Relaxed structures from a DFT study of the aqueous cleavage of the Si-N bond of Si(OH)3-NHSi(OH)3 (a cluster model of silicon nitride) by HF2⁻; 3 further explicit waters

They can include metastable forms and fragments. Learned potentials proposed many of the starting structures.

The reactants' complex (2 F, 14 H, 1 N, 9 O and 2 Si atoms, charge -1, singlet), relaxed in B3LYP-D4 in a continuum of water:
28
pbc="F F F"
O 1.926 0.821 0.967
Si 0.734 0.828 2.085
O 1.181 1.773 3.352
O 0.468 -0.685 2.671
N -0.679 1.53 1.416
Si -1.275 1.592 -0.194
O -0.162 2.161 -1.238
O -2.598 2.569 -0.239
O -1.822 0.122 -0.696
F 2.416 -1.239 -0.626
F 0.763 -2.79 -0.931
O -0.698 -1.333 -2.824
O -1.07 -1.998 0.832
O 1.413 0.462 -2.588
H 2.095 0.017 0.422
H 1.861 1.441 3.958
H -0.097 -1.259 2.098
H -1.413 1.692 2.11
H 0.453 1.537 -1.715
H -2.474 3.515 -0.068
H -1.66 -0.646 -0.091
H 1.594 -2.03 -0.771
H -0.233 -1.974 -2.249
H -1.2 -0.783 -2.184
H -0.436 -2.417 0.2
H -1.703 -2.689 1.081
H 0.698 -0.164 -2.852
H 1.919 -0.053 -1.926

The products' complex (2 F, 14 H, 1 N, 9 O and 2 Si atoms, charge -1, singlet), relaxed in B3LYP-D4 in a continuum of water:
28
pbc="F F F"
O -1.058 -0.818 -2.418
Si -1.656 -1.327 -0.993
O -1.627 -0.158 0.154
O -3.19 -1.861 -1.242
N -0.694 -2.621 -0.364
Si 1.735 -0.359 1.383
O 0.257 -0.177 2.059
O 2.447 1.021 0.946
O 1.703 -1.437 0.168
F 2.66 -0.919 2.577
F 1.492 2.18 -1.07
O 1.493 -0.069 -2.382
O -0.969 2.323 -0.229
O -0.525 2.521 2.544
H -0.104 -0.509 -2.447
H -1.421 0.808 -0.083
H -3.862 -1.223 -1.527
H -0.546 -3.406 -1.001
H -0.517 -0.236 1.436
H 2.082 1.521 0.138
H 0.85 -1.955 -0.008
H -0.04 2.299 -0.593
H 1.783 -0.648 -1.649
H 1.501 0.838 -1.967
H -0.849 2.542 0.722
H -1.001 -3.003 0.534
H -0.18 1.603 2.535
H 0.239 3.07 2.778

An intermediate (2 F, 14 H, 1 N, 9 O and 2 Si atoms, charge -1, singlet), relaxed in B3LYP-D4 in a continuum of water:
28
pbc="F F F"
O 1.652 -2.106 -1.452
Si 1.05 -0.615 -1.623
O 2.15 0.493 -1.14
O 0.554 -0.467 -3.169
N -0.389 -0.321 -0.603
Si -1.327 1.455 -0.733
O -2.418 1.027 0.421
O -1.571 1.043 -2.344
O 0.145 2.136 -0.275
F -2.047 2.979 -0.943
F 0.387 -1.19 2.012
O -2.203 -1.171 2.038
O 2.265 -2.669 1.061
O 1.113 1.339 2.322
H 1.966 -2.365 -0.534
H 1.723 1.313 -0.807
H -0.239 0.112 -3.238
H -1.101 -1.029 -0.82
H -2.324 0.203 0.958
H -2.023 1.725 -2.863
H 0.147 3.106 -0.274
H 0.871 0.382 2.266
H -1.213 -1.237 2.137
H -0.126 -0.516 0.384
H -2.534 -0.926 2.914
H 3.113 -2.29 1.341
H 1.563 -2.106 1.503
H 0.817 1.694 1.462
